Relaxed crystal structures

Sr2YF7 (P63/mmc), relaxed in r2SCAN:
{"group": "P6_3/mmc", "cell": {"a": 4.09, "c": 20.349}, "sites": [["Sr", "4f", "1/3", "2/3", 0.0688], ["Y", "2b", 0, 0, 0.25], ["F", "2a", 0, 0, 0], ["F", "2c", "1/3", "2/3", 0.25], ["F", "2d", "1/3", "2/3", 0.75], ["F", "4e", 0, 0, 0.1446], ["F", "4f", "1/3", "2/3", 0.56]]}

Sr2YF7 (I4), relaxed in r2SCAN:
{"group": "I4", "cell": {"a": 9.023, "c": 17.066}, "sites": [["Sr", "2a", 0, 0, 0.5], ["Sr", "2a", 0, 0, 0.1825], ["Y", "2a", 0, 0, 0.8272], ["Y", "8c", 0.3121, 0.8954, -0.0016], ["Sr", "8c", 0.3781, 0.1906, 0.162], ["Sr", "8c", 0.3792, 0.1892, 0.8367], ["F", "4b", 0, 0.5, 0.0734], ["F", "4b", 0, 0.5, 0.9228], ["F", "4b", 0, 0.5, 0.2478], ["F", "8c", 0.4121, 0.7121, 0.0782], ["F", "8c", 0.4128, 0.7129, 0.9219], ["F", "8c", 0.2064, 0.097, 0.2619], ["F", "8c", 0.1897, 0.0883, 0.744], ["F", "8c", 0.2839, 0.1436, -0.0033], ["F", "8c", 0.2257, 0.9252, 0.1178], ["F", "8c", 0.2223, 0.9262, 0.8753], ["F", "2a", 0, 0, 0.9735]]}

Sr2YF7 (P1), relaxed in r2SCAN:
{"group": "P1", "cell": {"a": 9.01, "b": 9.042, "c": 11.464, "alpha": 71.42, "beta": 90.49, "gamma": 73.08}, "sites": [["Y", "1a", 0.347, 0.884, 0.029], ["Y", "1a", 0.6589, 0.1169, 0.9751], ["Y", "1a", 0.014, 0.3533, 0.9171], ["Y", "1a", 0.0218, 0.6594, 0.0854], ["Y", "1a", 0.0198, -0.0094, 0.2711], ["Y", "1a", 0.0185, -0.0053, 0.7527], ["Sr", "1a", 0.3286, 0.2036, 0.1937], ["Sr", "1a", 0.6971, 0.7915, 0.8192], ["Sr", "1a", 0.3258, 0.2176, 0.7094], ["Sr", "1a", 0.6779, 0.764, 0.3161], ["Sr", "1a", 0.3497, 0.553, 0.3629], ["Sr", "1a", 0.6803, 0.4331, 0.6506], ["Sr", "1a", 0.347, 0.5728, 0.8738], ["Sr", "1a", 0.6756, 0.44, 0.1583], ["Sr", "1a", -0.0079, 0.3447, 0.4197], ["Sr", "1a", 0.015, 0.6679, 0.5903], ["Sr", "1a", 0.6698, 0.1328, 0.473], ["Sr", "1a", 0.3552, 0.8886, 0.5403], ["F", "1a", 0.5175, -0.007, 0.1191], ["F", "1a", 0.5078, 0.0033, 0.8911], ["F", "1a", 0.5008, 0.6867, 0.1975], ["F", "1a", 0.5032, 0.327, 0.8098], ["F", "1a", 0.5294, 0.6778, 0.971], ["F", "1a", 0.515, 0.3204, 0.0456], ["F", "1a", 0.168, 0.446, 0.0167], ["F", "1a", 0.8627, 0.5395, 0.9998], ["F", "1a", 0.1748, 0.4554, 0.7781], ["F", "1a", 0.8581, 0.5725, 0.2232], ["F", "1a", 0.8557, 0.557, 0.7537], ["F", "1a", 0.1642, 0.4397, 0.2555], ["F", "1a", 0.169, 0.1032, 0.3603], ["F", "1a", 0.8564, 0.9013, 0.6501], ["F", "1a", 0.1772, 0.7856, 0.437], ["F", "1a", 0.8594, 0.2046, 0.5903], ["F", "1a", 0.8605, 0.1971, 0.3208], ["F", "1a", 0.1753, 0.7887, 0.6835], ["F", "1a", 0.8557, 0.889, 0.4037], ["F", "1a", 0.1648, 0.1075, 0.601], ["F", "1a", 0.4867, 0.3253, 0.2873], ["F", "1a", 0.5245, 0.6624, 0.7233], ["F", "1a", 0.5146, -0.0047, 0.3788], ["F", "1a", 0.5161, 0.004, 0.6369], ["F", "1a", 0.5062, 0.6673, 0.4728], ["F", "1a", 0.4942, 0.3323, 0.5597], ["F", "1a", 0.8445, 0.5615, 0.5037], ["F", "1a", 0.1747, 0.445, 0.5174], ["F", "1a", 0.2506, 0.1604, 0.9641], ["F", "1a", 0.7859, 0.8454, 0.0252], ["F", "1a", 0.2728, 0.6555, 0.0721], ["F", "1a", 0.7877, 0.3006, 0.9208], ["F", "1a", 0.2555, 0.9291, 0.2008], ["F", "1a", 0.7761, 0.0743, 0.8104], ["F", "1a", 0.2735, 0.9131, 0.8325], ["F", "1a", 0.7958, 0.056, 0.1536], ["F", "1a", 0.0265, 0.2171, 0.1192], ["F", "1a", 0.0107, 0.7466, 0.8754], ["F", "1a", 0.0299, 0.2313, 0.7732], ["F", "1a", 0.0481, 0.7548, 0.2377], ["F", "1a", 0.0684, -0.0587, 0.9857], ["F", "1a", 0.6835, 0.436, 0.3823]]}

Sr2YF7 (P21/c), relaxed in r2SCAN:
{"group": "P2_1/c", "cell": {"a": 5.508, "b": 12.425, "c": 8.395, "beta": 89.09}, "sites": [["Y", "4e", 0.2215, 0.1226, 0.2966], ["Sr", "4e", 0.2644, 0.065, 0.8299], ["Sr", "4e", 0.2627, 0.7249, -0.0623], ["F", "4e", 1.0022, 0.1015, 0.0779], ["F", "4e", 0.4898, 0.1024, 0.0902], ["F", "4e", 0.9972, 0.2716, 0.3085], ["F", "4e", 0.4927, 0.2553, 0.3166], ["F", "4e", 0.8499, 0.0715, 0.3769], ["F", "4e", 0.2731, 0.1504, 0.5523], ["F", "4e", 0.3086, 0.9519, 0.2933]]}

Sr2YF7 (Cm), relaxed in r2SCAN:
{"group": "Cm", "cell": {"a": 12.69, "b": 17.223, "c": 8.961, "beta": 134.82}, "sites": [["Sr", "2a", 0, 0, 0], ["Sr", "2a", 0.3993, 0, 0.2226], ["Sr", "4b", 0.0164, 0.3375, 0.0271], ["Sr", "4b", 0.0825, 0.1618, 0.7806], ["Sr", "4b", 0.2072, 0.3418, 0.6499], ["Sr", "4b", 0.2709, 0.1593, 0.4005], ["Y", "2a", 0.2175, 0, 0.6435], ["Y", "2a", 0.5941, 0, 0.8174], ["Y", "2a", 0.7869, 0, 0.4017], ["Y", "4b", 0.3925, 0.3163, 0.2108], ["F", "2a", 0.0355, 0, 0.6271], ["F", "2a", 0.1874, 0, 0.3716], ["F", "2a", 0.5804, 0, 0.0584], ["F", "2a", 0.7366, 0, 0.7636], ["F", "2a", 0.8278, 0, 0.1689], ["F", "4b", 0.0873, 0.2577, 0.3189], ["F", "4b", 0.101, 0.1177, 0.489], ["F", "4b", 0.1062, 0.4203, 0.3351], ["F", "4b", 0.1773, 0.3741, 0.9221], ["F", "4b", 0.1964, 0.0854, 0.0976], ["F", "4b", 0.201, 0.2428, 0.1122], ["F", "4b", 0.3024, 0.2403, 0.9305], ["F", "4b", 0.3044, 0.0795, 0.9105], ["F", "4b", 0.3132, 0.3758, 0.3405], ["F", "4b", 0.388, 0.4212, 0.6879], ["F", "4b", 0.3933, 0.2493, 0.7133], ["F", "4b", 0.3975, 0.0777, 0.718], ["F", "4b", 0.4614, 0.3704, 0.066], ["F", "4b", 0.4847, 0.079, 0.5229], ["F", "4b", 0.4853, 0.2427, 0.4958]]}

Sr2YF7 (P1), relaxed in r2SCAN:
{"group": "P1", "cell": {"a": 9.028, "b": 9.028, "c": 9.943, "alpha": 68.37, "beta": 68.53, "gamma": 84.01}, "sites": [["Sr", "1a", 0.286, 0.929, 0.107], ["Y", "1a", 0.7415, 0.0655, 0.899], ["Y", "1a", 0.2378, 0.2111, 0.6736], ["Y", "1a", 0.8193, 0.7957, 0.3224], ["Y", "1a", 0.9586, 0.255, 0.1091], ["Y", "1a", 0.0941, 0.7109, 0.8975], ["Sr", "1a", 0.4031, 0.3763, 0.9079], ["Sr", "1a", 0.6295, 0.6024, 0.0945], ["Sr", "1a", 0.5278, 0.8619, 0.7204], ["Sr", "1a", 0.5113, 0.1278, 0.2847], ["Sr", "1a", 0.8843, 0.5092, 0.7156], ["Sr", "1a", 0.1549, 0.4846, 0.2858], ["Sr", "1a", 0.0221, -0.0049, 0.4844], ["Sr", "1a", 0.3541, 0.6693, 0.4948], ["Sr", "1a", 0.6931, 0.3271, 0.4971], ["F", "1a", 0.5013, 0.1255, 0.041], ["F", "1a", 0.5664, 0.8717, 0.9513], ["F", "1a", 0.301, 0.9366, 0.3573], ["F", "1a", 0.7539, 0.0577, 0.6631], ["F", "1a", 0.3683, 0.66, 0.2507], ["F", "1a", 0.6779, 0.3133, 0.7558], ["F", "1a", 0.1389, 0.4639, 0.0463], ["F", "1a", 0.9021, 0.5239, 0.9574], ["F", "1a", 0.9578, 0.2795, 0.341], ["F", "1a", 0.0797, 0.7242, 0.6659], ["F", "1a", 0.7089, 0.339, 0.2386], ["F", "1a", 0.3376, 0.646, 0.7542], ["F", "1a", 0.4215, 0.3976, 0.6292], ["F", "1a", 0.6384, 0.6088, 0.3483], ["F", "1a", 0.4847, 0.1407, 0.5358], ["F", "1a", 0.5621, 0.8493, 0.4635], ["F", "1a", 0.1596, 0.4584, 0.5469], ["F", "1a", 0.8748, 0.5345, 0.4626], ["F", "1a", 0.2242, 0.2057, 0.452], ["F", "1a", 0.8008, 0.7811, 0.5697], ["F", "1a", 0.6131, 0.5861, 0.856], ["F", "1a", 0.4241, 0.3952, 0.1503], ["F", "1a", 0.3673, 0.1015, 0.836], ["F", "1a", 0.6942, 0.9221, 0.1534], ["F", "1a", 0.0603, 0.7971, 0.3358], ["F", "1a", 0.9753, 0.1841, 0.7316], ["F", "1a", 0.1268, 0.3203, 0.8593], ["F", "1a", 0.9563, 0.6784, 0.1495], ["F", "1a", 0.8212, 0.048, 0.3252], ["F", "1a", 0.2117, 0.9473, 0.7303], ["F", "1a", 0.1788, 0.1663, 0.1555], ["F", "1a", 0.8782, 0.8477, 0.8899], ["F", "1a", 0.2751, 0.7414, 0.9884], ["F", "1a", 0.7867, 0.2408, -0.0036], ["F", "1a", 1.0058, 0.0101, 1.0763]]}

Sr2YF7 (P-1), relaxed in r2SCAN:
{"group": "P-1", "cell": {"a": 9.125, "b": 9.034, "c": 8.249, "alpha": 116.45, "beta": 104.38, "gamma": 72.48}, "sites": [["Y", "2i", 0.3663, 0.9139, 0.0573], ["Y", "2i", 0.0038, 0.269, 0.3972], ["Sr", "2i", 0.0022, 0.2691, 0.8714], ["Sr", "2i", 0.3254, 0.3934, 0.2852], ["Sr", "2i", 0.3122, 0.9158, 0.4945], ["Sr", "2i", 0.3287, 0.441, 0.8029], ["F", "2i", 0.5235, 0.1109, 0.1859], ["F", "2i", 0.5204, 0.8766, 0.3088], ["F", "2i", 0.506, 0.6431, 0.9446], ["F", "2i", 0.18, 0.4628, 0.0238], ["F", "2i", 0.1599, 0.2279, 0.6426], ["F", "2i", 0.8385, 0.3041, 0.5848], ["F", "2i", 0.1594, 0.4651, 0.5299], ["F", "2i", 0.4967, 0.6236, 0.4278], ["F", "2i", 0.2468, 0.128, 0.9843], ["F", "2i", 0.2583, 0.7763, 0.1455], ["F", "2i", 0.2471, 0.1221, 0.3045], ["F", "2i", 0.2104, 0.7769, 0.8085], ["F", "2i", 0.0161, 0.368, 0.2005], ["F", "2i", -0.0184, 0.9914, 0.6583]]}

Sr2YF7 (R-3), relaxed in r2SCAN:
{"group": "R-3", "cell": {"a": 17.506, "c": 10.13}, "sites": [["Sr", "18f", 0.0308, 0.2654, 0.3475], ["Sr", "18f", 0.0742, 0.5643, 0.6667], ["Y", "18f", 0.0169, 0.1512, 0.6777], ["F", "18f", 0.0117, 0.1014, 0.2933], ["F", "18f", 0.0194, 0.154, 0.8951], ["F", "18f", 0.0308, 0.2797, 0.5991], ["F", "18f", 0.0365, 0.281, 0.0952], ["F", "18f", 0.0682, 0.5653, 0.9166], ["F", "18f", 0.0693, 0.555, 0.4146], ["F", "18f", 0.0784, 0.89, 0.4993]]}
